Relaxed surfaces of Ga3Hf9C6ZrSbIn (P3m1)

Miller indices refer to the conventional cell with roughly a = 3.3 Å, c = 36.1 Å. A slab's termination, or an adsorbate's site, needn't be the most stable one. Unless it was free, the lattice is the bulk crystal's, which may come from another functional.

A (0001) slab (6 C, 3 Ga, 9 Hf, 1 In, 1 Sb and 1 Zr atoms), relaxed in r2SCAN with the first 15 atoms held:
21
Lattice="3.2996 0 0 -1.6498 2.8575 0 0 0 48.3984" pbc="T T F"
Hf 1.65 0.953 12.378
Ga 0 0 14.603
Hf 1.65 0.953 16.845
C 0 1.905 18.011
Hf 0 0 19.398
C 1.65 0.953 20.782
Hf 0 1.905 21.951
Ga 0 0 24.188
Hf 0 1.905 26.425
C 1.65 0.953 27.596
Hf 0 0 28.979
C 0 1.905 30.367
Hf 1.65 0.953 31.534
Ga 0 0 33.771
Hf 1.65 0.953 35.988
In 1.65 0.953 7.425
Hf 0 0 9.899
C 0 1.905 11.143
C 0 1.905 37.218
Zr 0 0 38.508
Sb 1.65 0.953 40.964

A (10-10) slab (24 C, 12 Ga, 36 Hf, 4 In, 4 Sb and 4 Zr atoms), relaxed in r2SCAN with the first 42 atoms held:
84
Lattice="3.2996 0 0 0 36.3565 0 0 0 29.2877" pbc="T T F"
C 1.65 3.408 12.263
Hf 1.65 7.346 12.263
Hf 1.65 11.8 12.263
Sb 1.65 16.71 12.263
In 1.65 19.668 12.263
Hf 1.65 24.546 12.263
Hf 1.65 29.013 12.263
C 1.65 32.951 12.263
Ga 0 0 13.215
Hf 0 4.791 13.215
Ga 0 9.583 13.215
Zr 0 14.334 13.215
Hf 0 22.061 13.215
Ga 0 26.772 13.215
Hf 0 31.566 13.215
Hf 1.65 2.237 14.168
C 1.65 6.179 14.168
C 1.65 13.02 14.168
C 1.65 23.301 14.168
C 1.65 30.18 14.168
Hf 1.65 34.12 14.168
C 0 3.408 15.12
Hf 0 7.346 15.12
Hf 0 11.8 15.12
Sb 0 16.71 15.12
In 0 19.668 15.12
Hf 0 24.546 15.12
Hf 0 29.013 15.12
C 0 32.951 15.12
Ga 1.65 0 16.073
Hf 1.65 4.791 16.073
Ga 1.65 9.583 16.073
Zr 1.65 14.334 16.073
Hf 1.65 22.061 16.073
Ga 1.65 26.772 16.073
Hf 1.65 31.566 16.073
Hf 0 2.237 17.025
C 0 6.179 17.025
C 0 13.02 17.025
C 0 23.301 17.025
C 0 30.18 17.025
Hf 0 34.12 17.025
Ga 0 0.001 7.958
Hf 1.65 2.291 8.577
Hf 1.65 34.066 8.577
Sb 0 16.598 9.184
C 0 3.468 9.403
C 0 32.889 9.402
In 0 19.639 9.51
Ga 1.65 0 10.309
Zr 1.65 14.363 10.445
Hf 1.65 4.769 10.493
Hf 1.65 22.058 10.492
Hf 1.65 31.588 10.493
C 0 23.34 11.237
Hf 0 2.187 11.319
C 0 6.181 11.309
C 0 13.024 11.263
C 0 30.175 11.308
Hf 0 34.169 11.32
C 1.65 3.397 17.976
Hf 1.65 7.384 17.971
Hf 1.65 11.756 17.951
Hf 1.65 24.575 17.968
Hf 1.65 28.97 17.965
C 1.65 32.955 17.979
In 1.65 19.589 18.059
Sb 1.65 16.659 18.362
Hf 0 4.804 18.79
Hf 0 31.547 18.793
Zr 0 14.283 18.941
Hf 0 22.087 18.911
Ga 0 26.784 18.92
Ga 0 9.553 18.963
C 1.65 6.094 19.882
C 1.65 12.968 19.913
C 1.65 23.248 19.913
C 1.65 30.245 19.882
Hf 0 7.26 20.717
Hf 0 11.765 20.728
Hf 0 24.534 20.694
Hf 0 29.067 20.704
Ga 1.65 26.784 21.301
Ga 1.65 9.516 21.369

A (10-11) slab (24 C, 12 Ga, 36 Hf, 4 In, 4 Sb and 4 Zr atoms), relaxed in r2SCAN with the first 48 atoms held:
84
Lattice="3.2996 0 0 1.6498 36.4686 0 0 0 29.9946" pbc="T T F"
C 3.3 5.861 11.782
C 3.3 32.7 11.981
Hf 1.65 21.77 12.077
C 3.3 12.681 12.319
Ga 1.65 26.466 12.446
C 1.65 3.024 12.515
Hf 1.65 6.95 12.824
Hf 1.65 31.245 12.822
C 3.3 22.931 13.124
Hf 1.65 11.391 13.173
Ga 1.65 36.021 13.198
Hf 3.3 4.328 13.573
Sb 1.65 16.286 13.557
C 3.3 29.789 13.663
In 1.65 19.235 13.789
Ga 3.3 9.106 13.948
Hf 3.3 33.716 13.972
Hf 1.65 24.098 14.171
Hf 1.65 1.707 14.322
Zr 3.3 13.842 14.321
Hf 1.65 28.551 14.521
C 1.65 5.637 14.631
C 1.65 32.476 14.83
Hf 3.3 21.546 14.926
C 1.65 12.457 15.167
Ga 3.3 26.242 15.295
C 3.3 2.8 15.364
Hf 3.3 6.727 15.672
Hf 3.3 31.021 15.671
Hf 3.3 11.167 16.021
C 1.65 22.707 15.973
Ga 3.3 35.797 16.046
Hf 1.65 4.104 16.422
Sb 3.3 16.062 16.406
C 1.65 29.565 16.512
In 3.3 19.011 16.638
Ga 1.65 8.882 16.797
Hf 1.65 33.493 16.821
Hf 3.3 23.874 17.02
Hf 3.3 1.483 17.171
Zr 1.65 13.618 17.169
Hf 3.3 28.327 17.37
C 3.3 5.413 17.48
C 3.3 32.252 17.679
Hf 1.65 21.322 17.775
C 3.3 12.234 18.016
Ga 1.65 26.018 18.144
C 1.65 2.576 18.212
Ga 1.65 36.439 7.954
Hf 3.3 34.11 8.394
Hf 1.65 2.202 8.753
C 1.65 32.872 9.123
Hf 3.3 22.048 9.479
C 3.3 3.309 9.67
Hf 3.3 31.491 10.106
C 1.65 23.238 10.222
Sb 3.3 16.356 10.339
Ga 3.3 36.251 10.301
C 1.65 30.019 10.806
Hf 1.65 4.52 10.858
In 3.3 19.303 10.979
Hf 1.65 33.992 11.138
Hf 3.3 24.34 11.379
Hf 3.3 1.882 11.479
Zr 1.65 14.093 11.584
Hf 3.3 28.794 11.666
Hf 1.65 30.801 18.388
Hf 1.65 6.54 18.517
Hf 1.65 10.898 18.838
C 3.3 22.475 18.844
Hf 3.3 3.906 19.132
C 3.3 29.422 19.379
In 1.65 18.721 19.512
Sb 1.65 15.732 19.641
Ga 3.3 8.621 19.678
Hf 1.65 23.636 19.745
Zr 3.3 13.322 20.033
Hf 1.65 28.176 20.098
C 1.65 5.107 20.322
Ga 3.3 25.855 20.522
C 1.65 11.94 20.895
Hf 3.3 6.2 21.247
Hf 3.3 10.676 21.613
Ga 1.65 8.391 22.081

A (01-11) slab (24 C, 12 Ga, 36 Hf, 4 In, 4 Sb and 4 Zr atoms), relaxed in r2SCAN with the first 48 atoms held:
84
Lattice="3.2996 0 0 -1.6498 36.4686 0 0 0 29.9948" pbc="T T F"
C 1.65 30.61 11.782
C 1.65 3.77 11.981
Zr 0 14.738 12.074
C 1.65 23.752 12.321
Ga 0 10.001 12.447
C 0 33.446 12.515
Hf 0 5.224 12.822
Hf 0 29.521 12.823
C 1.65 13.502 13.127
Ga 0 0.448 13.198
Hf 0 25.068 13.173
In 0 20.205 13.556
Hf 1.65 32.141 13.573
C 1.65 6.682 13.663
Sb 0 17.256 13.787
Ga 1.65 27.361 13.949
Hf 1.65 2.752 13.972
Hf 0 12.361 14.172
Hf 1.65 22.665 14.318
Hf 0 34.761 14.322
Hf 0 7.921 14.521
C 0 30.833 14.631
C 0 3.994 14.83
Zr 1.65 14.962 14.923
C 0 23.976 15.17
Ga 1.65 10.225 15.295
C 1.65 33.67 15.364
Hf 1.65 5.448 15.671
Hf 1.65 29.745 15.672
Ga 1.65 0.672 16.046
C 0 13.726 15.976
Hf 1.65 25.292 16.022
In 1.65 20.429 16.404
Hf 0 32.365 16.422
C 0 6.906 16.512
Sb 1.65 17.48 16.636
Hf 0 2.976 16.821
Ga 0 27.585 16.797
Hf 1.65 12.585 17.021
Hf 0 22.889 17.166
Hf 1.65 34.985 17.171
Hf 1.65 8.145 17.37
C 1.65 31.057 17.48
C 1.65 4.218 17.678
Zr 0 15.185 17.772
C 1.65 24.2 18.019
Ga 0 10.449 18.144
C 0 33.894 18.212
Ga 0 0.032 7.952
Hf 1.65 2.361 8.393
Hf 0 34.269 8.753
C 0 3.598 9.124
Zr 1.647 14.293 9.266
C 1.65 33.162 9.668
Hf 1.65 4.98 10.106
C 0 13.193 10.236
Ga 1.65 0.218 10.3
Sb 1.605 16.905 10.365
In 1.641 20 10.749
C 0 6.451 10.807
Hf 0 31.951 10.858
Hf 0 2.478 11.138
Hf 1.649 12.115 11.381
Hf 1.65 34.587 11.48
Hf -0.002 22.434 11.617
Hf 1.651 7.679 11.664
Hf -0.001 5.669 18.387
Hf -0.002 29.925 18.511
C 1.64 13.962 18.843
Hf -0.009 25.542 18.859
Hf 1.649 32.557 19.135
In -0.14 20.532 19.273
C 1.649 7.048 19.38
Sb -0.737 17.713 19.632
Ga 1.643 27.819 19.642
Hf -0.005 12.828 19.758
Hf 1.623 23.139 19.989
Hf -0.002 8.292 20.096
C -0.004 31.343 20.324
Ga 1.645 10.611 20.519
C -0.025 24.365 20.903
Hf 1.645 30.235 21.234
Hf 1.631 25.71 21.582
Ga -0.012 28.002 22.007

A (10-12) slab (24 C, 12 Ga, 36 Hf, 4 In, 4 Sb and 4 Zr atoms), relaxed in r2SCAN with the first 45 atoms held:
84
Lattice="3.2996 0 0 0 36.8029 0 0 0 29.3142" pbc="T T F"
C 1.65 29.666 11.839
Hf 0 23.953 11.905
Ga 0 35.916 11.857
C 0 12.27 11.997
Hf 1.65 6.517 12.057
Hf 1.65 21.35 12.46
Hf 1.65 33.558 12.451
Hf 0 3.845 12.601
Hf 0 28.365 12.599
Hf 1.65 10.918 12.749
Hf 1.65 1.174 13.146
Ga 1.65 26.003 13.192
C 0 32.255 13.211
Ga 0 8.579 13.346
Sb 1.65 15.768 13.511
C 0 22.427 13.594
C 1.65 5.068 13.758
Hf 1.65 30.74 13.936
In 1.65 18.69 13.971
Zr 0 13.273 14.083
C 0 2.183 14.269
Hf 1.65 23.509 14.728
C 0 29.222 14.662
Ga 1.65 35.472 14.68
C 1.65 11.827 14.82
Hf 0 6.074 14.88
Hf 0 20.906 15.283
Hf 0 33.114 15.274
Hf 1.65 3.402 15.424
Hf 1.65 27.922 15.422
Hf 0 10.474 15.572
Hf 0 0.73 15.969
Ga 0 25.56 16.015
C 1.65 31.811 16.033
Ga 1.65 8.135 16.168
Sb 0 15.324 16.334
C 1.65 21.983 16.417
C 0 4.625 16.581
In 0 18.247 16.794
Hf 0 30.296 16.759
Zr 1.65 12.829 16.906
C 1.65 1.739 17.091
C 1.65 28.778 17.485
Ga 0 35.028 17.503
Hf 0 23.065 17.551
Hf 1.65 2.029 7.777
C 0 3.116 8.589
Ga 1.65 36.256 9.167
Hf 0 33.963 9.739
Hf 1.65 4.246 9.916
Hf 0 21.787 9.877
Sb 0 16.085 10.31
Hf 0 1.573 10.358
C 1.65 32.659 10.359
C 1.65 22.934 10.694
C 0 5.518 10.931
In 0 18.962 11.184
Hf 0 31.182 11.239
Zr 1.65 13.734 11.376
C 1.65 2.653 11.469
Hf 1.65 5.66 17.706
C 0 11.379 17.66
Hf 0 2.98 18.111
Hf 1.65 20.453 18.115
Hf 1.65 32.636 18.111
Hf 0 27.43 18.224
Hf 1.65 9.986 18.365
Ga 1.65 25.107 18.85
C 0 31.349 18.863
Ga 0 7.648 19.025
C 0 21.523 19.263
C 1.65 4.095 19.393
Sb 1.65 14.74 19.539
Hf 1.65 29.83 19.453
In 1.65 17.728 19.639
Zr 0 12.309 19.748
Hf 1.65 22.607 20.255
C 0 28.384 20.318
Hf 0 5.108 20.399
C 1.65 10.862 20.499
Hf 1.65 27.091 20.948
Hf 0 9.547 21.116
Ga 0 24.751 21.21
Ga 1.65 7.229 21.401

A (01-12) slab (24 C, 12 Ga, 36 Hf, 4 In, 4 Sb and 4 Zr atoms), relaxed in r2SCAN with the first 45 atoms held:
84
Lattice="3.2996 0 0 0 36.8029 0 0 0 29.3145" pbc="T T F"
C 1.65 6.252 11.839
Ga 0 0 11.857
Hf 0 11.953 11.907
C 0 23.61 12.003
Hf 1.65 29.401 12.057
Hf 1.65 2.357 12.451
Zr 1.65 14.604 12.454
Hf 0 7.553 12.599
Hf 0 32.071 12.601
Hf 1.65 24.988 12.75
Hf 1.65 34.741 13.146
C 0 3.662 13.21
Ga 1.65 9.91 13.192
Ga 0 27.335 13.346
In 1.65 20.169 13.508
C 0 13.454 13.599
C 1.65 30.849 13.758
Hf 1.65 5.177 13.936
Sb 1.65 17.247 13.967
Hf 0 22.681 14.077
C 0 33.734 14.268
Ga 1.65 0.444 14.68
C 0 6.696 14.662
Hf 1.65 12.397 14.73
C 1.65 24.054 14.826
Hf 0 29.845 14.88
Hf 0 2.801 15.274
Zr 0 15.047 15.277
Hf 1.65 7.997 15.421
Hf 1.65 32.515 15.424
Hf 0 25.432 15.573
C 1.65 4.106 16.033
Ga 0 10.354 16.015
Hf 0 35.185 15.969
Ga 1.65 27.778 16.169
In 0 20.613 16.331
C 1.65 13.897 16.422
C 0 31.293 16.58
Hf 0 5.62 16.759
Sb 0 17.691 16.79
Hf 1.65 23.125 16.9
C 1.65 34.178 17.091
Ga 0 0.888 17.503
C 1.65 7.139 17.485
Hf 0 12.84 17.553
Hf 1.65 33.888 7.778
C 0 32.8 8.589
Ga 1.65 36.464 9.169
Hf 0 1.954 9.739
Zr 0 13.99 9.672
Hf 1.65 31.671 9.916
C 1.65 3.258 10.36
Hf 0 34.342 10.359
Sb 0 16.663 10.617
C 1.65 12.945 10.708
In 0 19.757 10.731
C 0 30.397 10.931
Hf 0 4.734 11.238
Hf 1.65 22.244 11.404
C 1.65 33.264 11.469
C 0 24.478 17.64
Hf 1.65 30.251 17.699
Hf 1.65 3.276 18.109
Hf 0 32.93 18.115
Hf 0 8.483 18.227
Zr 1.65 15.491 18.167
Hf 1.65 25.896 18.378
C 0 4.562 18.861
Ga 1.65 10.802 18.87
Ga 0 28.232 18.976
In 1.65 21.003 19.207
C 0 14.35 19.297
C 1.65 31.802 19.395
Hf 1.65 6.079 19.45
Sb 1.65 18.212 19.711
Hf 0 23.602 19.701
C 0 7.523 20.321
Hf 1.65 13.277 20.288
Hf 0 30.77 20.386
C 1.65 24.895 20.517
Hf 1.65 8.811 20.954
Hf 0 26.288 21.079
Ga 0 11.143 21.23
Ga 1.65 28.604 21.323
